Tetragonal CuSr2CBr from first principles

This crystal was built from NaSr2CBr (P4mm; itself a randomly generated crystal) by replacing Na by Cu.

The geometry is from PBE (VASP, 520 eV cutoff) under symmetry constraints. Values from the machine-learned potential PET-OMAD-S follow a separate relaxation.

Computing times, on virtual CPUs of a shared server
Method | k-points | One run
PBE (VASP) | 6×6×7 | 94 s on 1 CPU
PET-OMAD-S | n/a | under 1 s on 1 CPU
One run is the wall time to compute the 5-atom cell from scratch, at fixed geometry with those k-points, plus any analysis of its bands, orbitals and charges, which differs between methods.

The cell's proportions changed by 36% as it relaxed. The density of states is a broadened average over interpolated bands, and can be 20% or more from the value at the Fermi level itself. The formation energy's elemental references include the Br2 molecule and diamond-cubic C.

{"space_group": "P4/mmm (No. 123)", "abc_angstrom": [5.555, 5.555, 3.805], "angles": [90, 90, 90], "sites": [["C", "1d", 0.5, 0.5, 0.5], ["Cu", "1c", 0.5, 0.5, 0], ["Br", "1a", 0, 0, 0], ["Sr", "2e", 0, 0.5, 0.5]]}

Method | Formation energy (eV/atom) | Volume per atom (Å³) | Bulk modulus (GPa) | Density of states at E_F (states/eV per atom)
PBE | −0.503 | 23.48 | n/a | 0.30
PET-OMAD-S | −0.520 | 22.25 | 51 | n/a

It has no band gap in PBE.

At 0 K, PET-OMAD-S finds no imaginary vibration in a supercell of 80 atoms.